Relaxed point defects in Hf2Ni3Ge4 (Cmce)

Each is one defect in a periodic cell, named by the atoms that it adds and removes. Nearby atoms may have rearranged, and its site needn't be the most stable one. Unless it was free, the lattice is the bulk crystal's, which may come from another functional.

One interstitial H atom (Ge8HHf4Ni6), relaxed in r2SCAN with the lattice free:
19
Lattice="5.3706 0 0 -8.0559 -6.9902 0.0022 -16.1119 -13.9782 -7.022" pbc="T T T"
Ni -18.815 -20.841 -6.989
Ge -18.815 -18.397 -6.849
Hf -21.5 -19.527 -6.404
Ni -17.467 -17.137 -5.35
Ni -14.792 -17.137 -5.35
Ge -14.783 -14.793 -5.328
Ge -12.105 -14.793 -5.328
Hf -10.759 -12.523 -4.242
Ge -8.073 -11.431 -3.832
Ni -13.444 -13.914 -3.622
Ge -10.759 -9.636 -3.363
Hf -8.073 -8.595 -2.942
Ge -6.77 -6.341 -1.843
Ge -4.006 -6.341 -1.843
Ni -4.028 -3.958 -1.827
Ni -1.377 -3.958 -1.827
H -0.017 -4.561 -1.174
Hf 2.668 -1.554 -0.749
Ge -0.017 -2.508 -0.272
